Relaxed structures: amorphous SiO2/HfO2 with an oxide layer of 75% Nd and 25% V

Each slab has the added oxide between SiO2 below and HfO2 above. Learned potentials melted, quenched and relaxed it. DFT then relaxed only its middle, for up to 12 steps.

A slab (Hf24Nd6O110Si24V2), relaxed in r2SCAN:
166
Lattice="10.5 0 0 0 10.5 0 0 0 30" pbc="T T F"
O 1.498 8.148 5.36
O 4.139 8.991 5.489
O 9.318 9.075 5.462
O 6.758 9.815 5.729
O 3.448 6.298 5.78
Si 2.994 7.885 5.963
Si 0.307 8.926 6.151
O 0.81 10.486 6.254
Si 5.265 9.789 6.415
Si 8.231 9.89 6.388
O 5.073 0.924 6.59
O 8.931 0.849 6.779
O 4.364 3.748 6.82
O 0.397 2.699 7.032
Si 3.603 5.219 7.04
Si 0.012 1.104 7.142
Si 4.455 2.186 7.427
O 2.082 4.79 7.471
O 2.952 1.601 7.625
O 2.825 8.132 7.57
O 10.45 8.149 7.569
O 5.263 8.869 7.793
O 8.076 9.159 7.821
Si 1.056 3.74 8.141
O 4.382 6.175 8.148
O 8.307 6.559 8.24
Si 4.171 7.804 8.429
Si 9.045 8.014 8.399
O 0.596 0.721 8.641
O 5.297 2.321 8.826
O 6.665 4.502 8.941
O 10.365 4.466 8.947
Si 2.056 1.378 8.959
O 1.814 2.927 9.369
Si 7.635 5.715 9.505
Si 6.334 3.133 9.691
O 7.683 2.273 9.753
O 9.362 8.258 9.948
O 4.318 8.011 9.982
O 2.554 0.307 10.062
O 6.854 6.728 10.541
Si 10.091 4.318 10.582
O 8.667 5.088 10.601
O 8.963 0.322 10.735
Si 8.568 1.823 11.012
O 9.854 2.781 11.08
O 5.752 3.434 11.171
Si 9.346 9.337 11.163
Si 4.569 8.892 11.302
Si 1.912 10.096 11.387
O 5.382 10.239 11.35
O 0.456 9.421 11.467
O 0.648 4.912 11.633
O 2.971 8.892 11.784
O 7.927 8.82 11.889
Si 7.024 7.445 11.98
O 7.59 1.947 12.347
O 5.454 7.909 12.372
O 2.081 0.739 12.521
Si 6.237 2.903 12.612
O 2.95 5.202 13.087
Si 1.291 5.259 13.117
O 7.67 6.785 13.303
O 5.246 1.98 13.443
Nd 6.346 10.429 13.44
O 6.604 4.201 13.53
O 0.96 6.79 13.497
O 9.319 10.199 13.623
Si 2.663 0.244 13.948
O 4.043 9.923 13.928
Nd 3.023 7.508 13.965
O 0.972 4.19 14.345
O 1.464 9.643 14.498
Si 10.297 9.871 14.813
Nd 3.349 3.743 14.873
O 2.693 1.475 14.972
Hf 8.045 7.25 15.181
V 6.917 4.207 15.287
O 8.441 3.697 15.573
O 6.434 8.56 15.662
O 9.612 8.64 15.691
O 6.736 5.815 15.789
O 2.939 6.007 15.816
O 5.622 3.197 15.919
O 10.49 0.474 16.045
O 9.553 6.257 16.021
O 7.735 0.989 16.129
O 3.649 8.56 16.088
Nd 0.138 4.267 16.523
Si 5.167 8.914 16.669
O 5.106 0.019 16.939
Nd 2.514 0.541 17.052
O 2.388 3.19 17.051
V 9.076 0.762 17.193
Hf 6.24 1.839 17.389
Hf 2.969 7.088 17.455
O 9.669 2.217 17.648
Hf 10.089 7.682 17.578
O 1.511 8.84 17.804
O 1.051 6.192 17.948
O 4.97 8.002 18.024
O 7.096 3.458 18.191
O 9.257 9.661 18.207
O 8.561 6.657 18.291
O 4.426 1.97 18.438
O 3.919 5.501 18.395
O 7.549 0.919 18.661
Hf 3.157 3.686 18.865
O 1.288 0.757 19.012
O 1.169 3.892 19.339
O 2.563 7.574 19.783
O 10.408 7.698 19.871
Hf 1.332 9.313 19.859
Hf 8.136 10.098 20.038
Hf 7.637 3.415 20.052
Hf 1.216 5.928 20.119
Nd 4.845 6.834 20.102
O 7.364 8.282 20.125
Hf 8.459 6.673 20.238
Hf 4.617 1.19 20.399
Hf 0.827 2.093 20.421
O 9.416 2.503 20.374
O 2.961 2.438 20.508
O 6.848 5.327 20.54
O 6.016 2.607 20.619
O 3.016 10.185 20.741
O 2.982 5.162 20.775
O 9.871 5.251 20.793
O 10.085 10.26 20.792
O 6.242 10.443 20.795
O 1.179 1.177 22.421
O 4.664 1.17 22.415
O 8.184 1.172 22.42
O 1.18 6.426 22.415
O 4.68 6.423 22.419
O 8.162 6.425 22.42
O 1.174 3.903 22.618
O 4.673 3.893 22.602
O 8.168 3.899 22.608
O 1.179 9.149 22.608
O 4.677 9.146 22.61
O 8.18 9.149 22.618
Hf 2.927 5.017 22.899
Hf 6.419 5.019 22.903
Hf 9.921 5.014 22.901
Hf 2.927 10.267 22.901
Hf 6.426 10.261 22.899
Hf 9.93 10.268 22.907
Hf 1.175 2.431 24.004
Hf 4.671 2.43 23.996
Hf 8.171 2.433 23.998
Hf 1.179 7.683 23.998
Hf 4.676 7.679 24.003
Hf 8.175 7.678 24.004
O 2.923 1.139 24.376
O 6.421 1.139 24.363
O 9.929 1.14 24.378
O 2.928 3.581 24.427
O 6.418 3.579 24.427
O 9.917 3.58 24.426
O 2.928 6.389 24.37
O 6.421 6.387 24.381
O 9.924 6.389 24.367
O 2.926 8.831 24.428
O 6.425 8.829 24.43
O 9.931 8.829 24.43

A slab (Hf24Nd6O110Si24V2), relaxed in r2SCAN:
166
Lattice="10.5 0 0 0 10.5 0 0 0 30" pbc="T T F"
O 9.98 6.447 5.343
O 8.835 9.25 5.364
O 1.002 4.284 5.689
O 8.344 1.584 5.771
Si 9.176 7.733 5.982
O 4.013 0.08 6.145
O 3.7 4.014 6.107
O 8.813 4.104 6.085
O 5.351 8.254 6.138
O 2.123 1.965 6.21
Si 10.143 5.045 6.184
O 7.734 7.048 6.174
Si 8.335 0.041 6.293
O 6.27 3.27 6.355
Si 2.203 3.553 6.515
Si 7.845 2.907 6.606
O 1.362 9.98 6.569
O 6.756 10.362 6.632
O 5.545 5.747 6.725
Si 2.582 0.539 6.797
Si 5.262 9.753 6.761
Si 5.084 4.227 6.923
Si 6.294 7.138 6.855
O 10.095 8.07 7.278
O 9.394 0.018 7.548
Si 0.196 9.522 7.634
O 10.331 5.324 7.786
O 1.98 3.914 8.103
O 7.871 2.614 8.221
O 4.989 9.603 8.348
O 2.798 0.661 8.397
O 6.611 7.559 8.402
O 4.756 4.007 8.493
Si 0.583 4.335 8.833
O 10.26 2.956 9.005
O 0.914 9.46 9.083
Si 6.141 8.817 9.426
Si 8.807 2.543 9.535
Si 2.045 10.453 9.64
Si 4.481 3.525 9.988
O 6.61 10.4 10.003
O 4.914 1.967 10.181
O 0.897 5.166 10.185
O 9.094 1.216 10.439
O 7.689 8.229 10.532
O 1.218 0.963 10.584
O 8.117 3.562 10.611
O 2.991 3.722 10.567
O 5.145 8.216 10.604
O 2.916 9.547 10.61
Si 5.867 0.921 10.959
O 5.349 4.437 10.992
Si 10.32 0.578 11.321
Si 1.906 4.634 11.344
Si 4.134 9.06 11.497
O 9.968 9.513 11.555
V 8.511 8.578 11.92
O 4.866 0.006 11.962
O 6.734 1.839 12.057
Si 7.719 3.187 12.134
O 1.028 3.617 12.209
O 2.54 5.819 12.268
Si 5.277 4.579 12.599
O 0.033 1.217 12.795
O 8.805 7.185 12.784
O 3.601 8.261 12.798
O 6.871 4.335 12.945
O 5.04 6.123 13.015
O 7.478 9.55 12.958
O 9.028 3.206 13.059
Si 0.098 2.777 13.216
Si 3.512 6.694 13.307
O 4.335 3.551 13.404
Nd 4.689 1.222 14.046
Nd 7.696 6.17 14.617
Si 7.4 9.574 14.649
O 0.613 3.158 14.659
O 3.173 6.508 14.855
O 6.576 0.408 15.07
O 2.752 1.496 15.056
O 6.616 8.196 15.096
O 8.902 9.507 15.189
Nd 2.824 3.858 15.453
O 7.704 3.775 15.575
O 5.624 5.458 15.754
O 4.328 10.037 15.862
O 5.188 2.656 16.102
O 0.976 9.071 16.346
V 6.263 4.02 16.41
Hf 2.395 0.121 16.512
O 1.262 4.961 16.497
Nd 9.928 3.654 16.567
O 8.824 5.966 16.588
O 0.542 1.107 16.712
Nd 4.843 7.853 16.703
Hf 9.826 10.039 16.899
Hf 5.705 0.71 17.157
O 7.839 0.4 17.288
Nd 1.037 6.93 17.486
O 3.594 1.131 17.814
O 2.956 8.556 17.86
O 6.662 4.488 18.001
O 9.493 8.093 18.227
O 6.506 7.295 18.346
O 5.566 9.656 18.36
O 9.414 2.724 18.53
Hf 8.262 6.326 18.532
O 2.84 3.655 18.578
O 6.308 1.99 18.667
O 10.207 5.399 18.924
O 9.959 0.075 18.965
Hf 8.194 1.178 19.087
O 2.471 6.458 19.309
Hf 2.809 1.822 19.563
O 2.251 10.457 19.798
Hf 2.741 8.562 19.89
Hf 6.342 8.636 19.909
Hf 6.246 3.693 19.985
O 7.931 4.952 20.042
Hf 9.73 3.878 20.095
Hf 3.006 4.8 20.138
Hf 9.631 8.989 20.095
O 4.887 5.118 20.16
O 7.765 10.088 20.223
O 1.104 2.828 20.501
O 8.109 7.598 20.459
O 0.874 8.04 20.532
O 4.427 2.465 20.565
O 8.014 2.537 20.638
O 4.554 8.023 20.576
O 2.759 3.798 22.2
O 6.263 3.802 22.202
O 9.76 3.799 22.196
O 9.765 9.048 22.209
O 2.774 9.052 22.207
O 6.269 9.053 22.212
O 2.765 1.275 22.397
O 6.265 1.279 22.403
O 9.765 1.274 22.391
O 2.765 6.528 22.395
O 6.265 6.529 22.402
O 9.765 6.527 22.395
Hf 1.014 2.393 22.681
Hf 4.514 2.393 22.688
Hf 8.016 2.394 22.685
Hf 1.016 7.644 22.69
Hf 4.516 7.645 22.694
Hf 8.017 7.647 22.695
Hf 2.761 5.058 23.781
Hf 6.263 5.059 23.786
Hf 9.763 5.057 23.779
Hf 2.766 10.31 23.789
Hf 6.267 10.311 23.793
Hf 9.767 10.312 23.787
O 1.012 3.768 24.15
O 1.013 0.961 24.212
O 4.513 0.961 24.217
O 8.02 0.962 24.214
O 4.512 3.768 24.155
O 8.014 3.769 24.154
O 1.014 6.208 24.21
O 4.511 6.207 24.217
O 8.016 6.209 24.215
O 1.018 9.019 24.159
O 4.517 9.021 24.163
O 8.017 9.02 24.167

A slab (Hf24Nd6O110Si24V2), relaxed in r2SCAN:
166
Lattice="10.5 0 0 0 10.5 0 0 0 30" pbc="T T F"
O 6.786 10.088 5.413
O 1.712 0.873 5.542
O 9.535 0.22 5.618
O 4.285 0.281 5.606
O 4.627 8.132 5.673
O 4.343 5.45 5.92
O 7.779 2.079 5.973
O 3.583 2.873 5.965
O 2.183 6.984 5.988
Si 5.308 9.598 6.024
Si 8.001 0.454 6.151
Si 3.167 1.306 6.174
O 9.868 6.897 6.297
Si 0.483 0.132 6.353
Si 3.774 6.914 6.384
O 8.024 4.979 6.564
O 0.832 9.074 6.627
Si 4.42 4.039 6.748
Si 0.841 7.464 6.776
Si 7.532 3.424 6.896
O 5.934 3.531 6.955
Si 8.569 6.41 7.187
O 7.524 7.674 7.429
O 5.565 9.463 7.621
O 7.997 10.326 7.68
O 0.487 0.898 7.8
O 3.092 1.121 7.779
O 3.866 6.94 8.029
O 8.294 2.97 8.248
Si 7.041 9.083 8.182
O 3.903 4.361 8.262
O 1.005 6.893 8.3
Si 1.804 0.98 8.745
O 9.058 6.115 8.697
Si 3.947 5.738 9.135
Si 0.041 6.031 9.294
O 0.016 4.327 9.469
O 1.891 2.36 9.596
Si 9.027 3.323 9.649
O 7.021 9.02 9.764
O 1.971 10.257 9.766
O 2.63 5.634 10.122
O 5.183 5.872 10.137
O 9.95 2.183 10.316
O 4.545 9.877 10.425
Si 0.838 3.068 10.564
O 0.327 6.708 10.707
O 8.123 3.965 10.77
O 2.57 8.099 10.84
Si 3.012 9.677 10.906
Si 5.961 9.284 10.969
Si 1.936 6.652 11.194
Si 5.468 6.304 11.697
O 5.662 7.898 11.677
O 1.189 3.705 11.916
O 6.652 10.273 12.022
O 6.883 5.685 12.089
Si 7.737 4.352 12.33
O 2.627 10.176 12.367
O 4.163 3.302 12.461
Nd 0.488 8.877 12.616
O 1.764 6.504 12.749
O 6.852 3.148 12.943
O 4.428 6.041 12.884
O 9.01 7.648 12.977
O 9.84 0.122 13.222
O 8.952 4.827 13.29
Si 5.312 2.838 13.427
Si 6.227 10.437 13.588
O 5.188 1.206 13.677
Nd 2.63 4.512 13.665
V 8.869 6.467 14.14
O 5.305 9.254 14.157
O 7.498 0.329 14.449
Si 9.097 0.412 14.601
O 1.5 8.974 14.608
O 1.801 1.93 14.669
Nd 3.28 10.465 14.784
O 5.027 3.455 14.919
O 7.379 6.602 14.867
Nd 5.077 6.967 14.942
O 9.502 1.94 15.119
O 10.072 6.868 15.317
O 0.824 4.235 15.518
V 0.566 2.566 15.594
O 3.301 5.694 15.639
O 9.478 9.86 15.781
Hf 0.413 8.583 16.142
O 3.761 8.554 16.192
Hf 5.299 2.967 16.843
O 3.729 1.434 16.859
O 6.693 1.559 17.014
O 6.484 4.558 17.227
O 0.849 2.183 17.269
Nd 2.043 5.221 17.403
O 1.505 9.897 17.354
O 5.924 8.183 17.593
O 1.022 7.377 17.714
Si 4.342 8.427 17.65
O 3.936 3.9 18.121
Hf 2.3 1.161 18.218
O 3.583 7.188 18.517
O 3.782 9.695 18.603
Hf 7.529 1.399 18.744
O 8.656 3.105 18.674
O 8.702 9.951 18.675
O 8.144 6.613 18.89
Hf 7.275 4.606 18.973
Hf 1.834 8.624 19.041
Hf 7.274 8.497 19.09
O 6.08 2.734 19.362
O 2.125 2.75 19.494
O 0.421 5.294 19.484
O 6.372 10.405 19.59
O 1.119 0.084 19.732
Hf 4.13 3.318 20.04
O 5.641 5.139 20.061
Nd 10.41 3.172 20.192
Hf 9.645 6.503 20.303
O 0.39 8.169 20.303
Hf 4.379 6.579 20.41
O 5.74 8.091 20.37
Hf 9.804 10.013 20.392
Hf 4.679 9.978 20.459
O 3.84 1.288 20.612
O 8.797 1.258 20.735
O 3.175 8.408 20.83
O 8.45 8.412 20.847
O 8.575 4.845 20.859
O 3.178 4.959 20.861
O 4.487 3.102 22.494
O 9.738 3.098 22.49
O 4.487 6.601 22.492
O 9.736 6.597 22.49
O 4.487 10.099 22.492
O 9.736 10.097 22.491
O 1.958 3.098 22.689
O 7.209 3.097 22.687
O 1.959 6.6 22.687
O 7.208 6.597 22.686
O 1.959 10.1 22.688
O 7.208 10.098 22.686
Hf 3.071 1.349 22.977
Hf 8.321 1.348 22.972
Hf 8.322 4.848 22.973
Hf 3.072 4.851 22.976
Hf 8.321 8.348 22.973
Hf 3.073 8.35 22.975
Hf 0.484 3.097 24.076
Hf 5.736 3.098 24.078
Hf 0.484 6.597 24.076
Hf 5.735 6.597 24.076
Hf 0.485 10.097 24.077
Hf 5.735 10.097 24.077
O 9.687 1.351 24.448
O 9.688 4.849 24.449
O 9.687 8.349 24.448
O 1.629 1.347 24.5
O 6.88 1.348 24.499
O 4.438 1.351 24.451
O 1.628 4.848 24.498
O 6.88 4.847 24.498
O 4.438 4.854 24.452
O 1.629 8.348 24.5
O 6.881 8.347 24.496
O 4.438 8.351 24.451

A slab (Hf24Nd6O110Si24V2), relaxed in r2SCAN:
166
Lattice="10.5 0 0 0 10.5 0 0 0 29" pbc="T T F"
O 10.209 9.089 5.183
O 5.078 9.391 5.248
O 7.659 10.104 5.173
O 9.969 1.146 5.271
O 5.818 1.536 5.288
O 4.571 6.675 5.364
O 2.568 8.235 5.383
O 1.618 2.688 5.534
Si 6.171 0 5.749
O 4.926 4.071 5.735
Si 9.177 10.267 5.704
O 2.42 5.132 5.775
Si 4.148 8.184 5.838
O 7.561 3.459 5.923
Si 1.2 8.951 5.897
O 1.77 10.483 5.909
Si 0.911 1.338 6.04
Si 6.017 2.934 6.127
Si 4.015 5.354 6.152
Si 1.333 4.062 6.368
O 10.188 4.301 6.375
Si 8.727 3.839 7.012
O 0.701 8.116 7.201
O 9.097 10.41 7.344
O 6.209 0.022 7.379
O 4.386 8.223 7.46
O 0.667 1.459 7.639
O 5.759 2.565 7.698
O 4.184 5.686 7.761
O 1.819 3.884 7.89
O 8.077 5.046 7.873
O 8.884 2.545 7.985
Si 9.695 1.157 8.23
Si 5.887 1.155 8.489
Si 4.749 7.035 8.521
O 6.361 6.863 8.731
Si 0.97 7.788 8.736
O 1.436 6.239 8.91
Si 7.222 5.52 9.201
Si 1.841 4.663 9.277
O 4.576 1.069 9.501
O 7.13 1.08 9.534
O 10.001 7.989 9.498
O 1.991 8.702 9.597
O 9.915 0.795 9.759
O 5.966 4.61 9.783
O 4.07 7.215 9.936
O 3.271 4.445 10.043
O 0.702 4.071 10.199
O 8.228 5.428 10.468
O 7.787 9.287 10.654
Si 4.682 4.449 10.786
Si 2.857 7.941 10.77
Si 9.249 8.547 10.824
Si 7.237 0.298 10.955
Si 4.595 1.412 11.12
Si 9.938 0.706 11.357
O 5.138 2.947 11.37
Nd 10.482 5.536 11.599
O 2.03 6.765 11.579
O 5.8 0.446 11.695
O 10.144 9.627 11.68
O 8.398 1.081 11.821
O 3.169 1.444 11.864
O 9.149 7.382 11.9
O 3.548 8.772 11.936
O 0.588 1.472 12.092
O 4.877 5.372 12.108
Nd 7.24 4.287 12.368
O 9.494 3.738 12.831
Si 1.966 1.686 12.938
Nd 3.676 7.074 13.383
O 1.583 3.241 13.476
O 7.56 6.02 13.823
Si 0.056 3.583 14.041
Nd 8.83 8.036 14.057
O 2.066 0.747 14.209
O 6.952 9.294 14.236
O 1.208 7.514 14.317
O 0.107 5.194 14.486
O 6.988 3.549 14.612
O 4.755 1.816 14.706
O 4.376 9.569 14.803
O 5.408 7.149 15.16
O 10.178 2.656 15.319
Si 5.714 2.916 15.349
O 2.815 5.76 15.298
V 5.765 8.845 15.322
V 1.184 6.288 15.425
Hf 6.861 5.615 15.632
O 9.801 9.398 15.608
O 4.986 4.357 15.734
Nd 0.82 0.502 16.025
O 8.051 7.289 16.21
Hf 4.283 0.709 16.4
O 5.976 2.155 16.788
O 2.928 2.334 16.856
Hf 3.265 4.41 16.875
O 8.234 4.744 16.877
O 0.708 7.065 16.907
O 5.794 9.705 16.919
O 1.142 4.566 17.018
O 2.756 9.989 16.968
Hf 9.729 3.337 17.306
Hf 9.442 8.37 17.325
O 6.048 5.917 17.701
O 0.557 1.935 18.026
O 8.325 2.168 18.119
O 0.394 9.595 18.133
O 3.122 5.926 18.154
O 8.131 9.437 18.33
O 4.484 0.947 18.568
O 4.344 3.63 18.632
Hf 7.99 5.659 18.72
Hf 6.141 2.381 18.8
Hf 0.869 5.773 18.815
O 9.534 6.94 18.8
Hf 2.369 9.228 18.788
Hf 2.621 2.272 18.908
O 4.324 8.26 18.917
Hf 6.174 9.352 18.945
O 9.713 4.489 18.955
Hf 4.824 6.27 19.16
Nd 9.55 0.642 19.352
O 1.818 4.007 19.598
O 6.918 4.128 19.598
O 6.759 7.428 19.583
O 1.679 7.528 19.601
O 1.987 0.499 19.659
O 6.882 0.632 19.655
O 0.319 2.307 21.217
O 5.569 2.309 21.221
O 0.324 5.81 21.219
O 5.572 5.808 21.22
O 0.322 9.312 21.22
O 5.572 9.311 21.221
O 2.847 2.309 21.419
O 8.098 2.308 21.416
O 2.851 5.807 21.418
O 8.1 5.809 21.414
O 2.85 9.309 21.417
O 8.099 9.309 21.424
Hf 1.737 0.558 21.702
Hf 6.987 0.558 21.706
Hf 1.737 4.059 21.704
Hf 6.986 4.058 21.703
Hf 1.739 7.558 21.703
Hf 6.988 7.558 21.705
Hf 4.322 2.308 22.808
Hf 9.574 2.307 22.804
Hf 4.325 5.807 22.807
Hf 9.573 5.807 22.805
Hf 4.324 9.309 22.806
Hf 9.576 9.307 22.808
O 0.372 0.559 23.177
O 3.179 0.559 23.23
O 5.62 0.56 23.179
O 8.431 0.56 23.232
O 0.369 4.058 23.174
O 3.178 4.059 23.232
O 5.62 4.057 23.177
O 8.428 4.059 23.227
O 0.371 7.56 23.176
O 3.18 7.559 23.229
O 5.621 7.557 23.177
O 8.43 7.556 23.231

A slab (Hf24Nd6O110Si24V2), relaxed in r2SCAN:
166
Lattice="10.5 0 0 0 10.5 0 0 0 30" pbc="T T F"
O 7.376 3.233 5.127
O 6.539 0.26 5.535
Si 7.037 1.801 5.912
O 9.09 5.178 6.028
O 6.461 5.6 6.082
Si 7.638 4.477 6.168
O 8.537 1.467 6.44
O 4.227 7.091 6.541
O 10.352 9.984 6.497
O 6.605 8.215 6.6
O 0.634 2.072 6.721
O 5.668 2.308 6.652
O 10.481 7.232 6.756
Si 6.073 9.755 6.752
Si 5.798 6.813 6.91
O 4.453 9.65 6.889
Si 9.944 0.983 7.027
O 2.06 8.692 7.022
O 3.15 3.108 7.118
O 0.946 4.693 7.129
Si 10.15 5.696 7.153
Si 0.469 8.68 7.273
Si 3.575 8.362 7.359
Si 1.544 3.213 7.458
O 7.687 3.846 7.666
Si 4.573 2.698 7.778
O 6.627 10.364 8.168
O 5.784 6.479 8.518
O 9.738 0.863 8.627
O 9.519 5.755 8.646
O 4.537 1.378 8.734
O 5.279 3.87 8.693
O 3.736 7.984 8.948
O 0.088 8.867 8.855
O 1.504 2.949 9.046
Si 6.876 3.673 9.051
Si 5.978 0.838 9.3
O 6.977 2.117 9.507
Si 4.955 7.153 9.699
Si 10.229 10.229 9.708
O 7.523 4.65 10.13
Si 9.06 5.185 10.089
O 6.035 8.272 10.204
Si 1.135 3.814 10.396
O 9.991 3.928 10.521
O 1.646 5.32 10.491
O 1.055 0.024 10.665
O 5.872 0.288 10.811
O 4.419 6.358 10.943
O 9.21 9.982 10.949
O 8.978 6.404 11.158
Si 5.632 9.297 11.324
O 1.714 2.93 11.637
Nd 2.432 6.913 11.808
O 4.045 9.201 11.763
O 0.165 7.896 12.436
Hf 0.187 10.013 12.377
Si 9.446 6.869 12.607
O 6.446 9.041 12.69
O 3.347 1.135 12.815
Si 2.066 2.161 12.982
Si 3.427 10.036 13.044
O 2.02 9.344 13.28
O 9.721 5.443 13.429
O 0.795 1.261 13.49
O 8.401 7.611 13.623
O 2.349 5.833 13.761
O 9.021 10.306 13.786
Si 5.81 8.717 14.146
O 2.548 3.182 14.151
O 4.589 9.798 14.212
O 8.81 2.984 14.388
O 5.436 7.189 14.432
Nd 6.891 1.371 14.514
O 7.06 5.077 14.529
V 8.768 4.625 14.642
Si 8.579 8.93 14.557
Si 2.739 4.679 14.753
O 7.029 9.252 15.113
O 4.368 4.903 15.217
Si 5.757 5.807 15.241
O 9.703 8.772 15.669
Nd 10.271 0.87 15.761
O 5.932 2.515 16.028
O 9.51 4.965 16.149
O 2.014 4.62 16.235
O 8.139 1.157 16.341
O 3.991 9.909 16.75
O 6.105 5.983 16.793
O 3.676 7.249 17.084
O 0.34 2.376 17.509
Nd 0.172 8.063 17.63
Hf 6.891 2.131 17.712
Hf 0.424 4.339 17.669
Nd 3.968 5.077 17.672
V 3.829 8.76 17.835
O 0.016 10.269 17.768
O 1.194 6.127 18.386
O 5.766 0.825 18.515
O 5.938 3.795 18.605
O 2.233 8.969 18.612
O 8.707 7.991 18.749
Nd 7.352 6.072 18.821
O 9.16 4.501 18.869
O 8.566 1.871 19.092
O 2.008 3.943 19.084
O 5.134 8.781 19.093
Hf 10.463 1.125 19.167
O 5.133 5.99 19.72
O 1.885 0.94 19.891
Hf 5.506 0.736 20.415
Hf 1.594 6.1 20.369
O 0.429 7.793 20.384
Hf 8.691 3.342 20.546
Hf 1.884 9.363 20.546
O 4.123 2.285 20.552
Hf 5.365 3.964 20.582
Hf 8.674 8.711 20.607
O 0.049 2.53 20.722
Hf 2.135 2.831 20.717
O 6.725 2.34 20.79
O 7.139 7.45 20.805
O 3.066 7.507 20.776
Hf 5.088 7.772 20.774
O 10.35 10.163 20.894
O 7.223 4.803 21.045
O 3.37 4.722 21.137
O 3.827 10.037 21.128
O 7.144 10.091 21.05
O 0.171 5.038 21.172
O 1.843 3.583 22.734
O 5.337 3.584 22.733
O 8.84 3.588 22.728
O 1.837 8.834 22.731
O 5.346 8.835 22.729
O 8.836 8.836 22.731
O 1.839 0.859 22.931
O 5.342 0.859 22.925
O 8.84 0.864 22.916
O 1.842 6.109 22.927
O 5.34 6.111 22.923
O 8.839 6.112 22.924
Hf 0.089 4.997 23.214
Hf 3.59 4.994 23.219
Hf 7.089 4.996 23.214
Hf 0.087 10.246 23.215
Hf 3.589 10.246 23.214
Hf 7.092 10.244 23.213
Hf 1.839 2.332 24.318
Hf 5.341 2.329 24.316
Hf 8.839 2.33 24.31
Hf 1.84 7.58 24.314
Hf 5.341 7.58 24.314
Hf 8.839 7.581 24.315
O 0.085 1.182 24.741
O 3.591 1.181 24.742
O 7.094 1.179 24.739
O 0.088 3.624 24.685
O 3.589 3.622 24.692
O 7.088 3.621 24.684
O 0.089 6.432 24.74
O 3.591 6.433 24.742
O 7.088 6.43 24.741
O 0.085 8.873 24.686
O 3.59 8.873 24.683
O 7.089 8.873 24.689
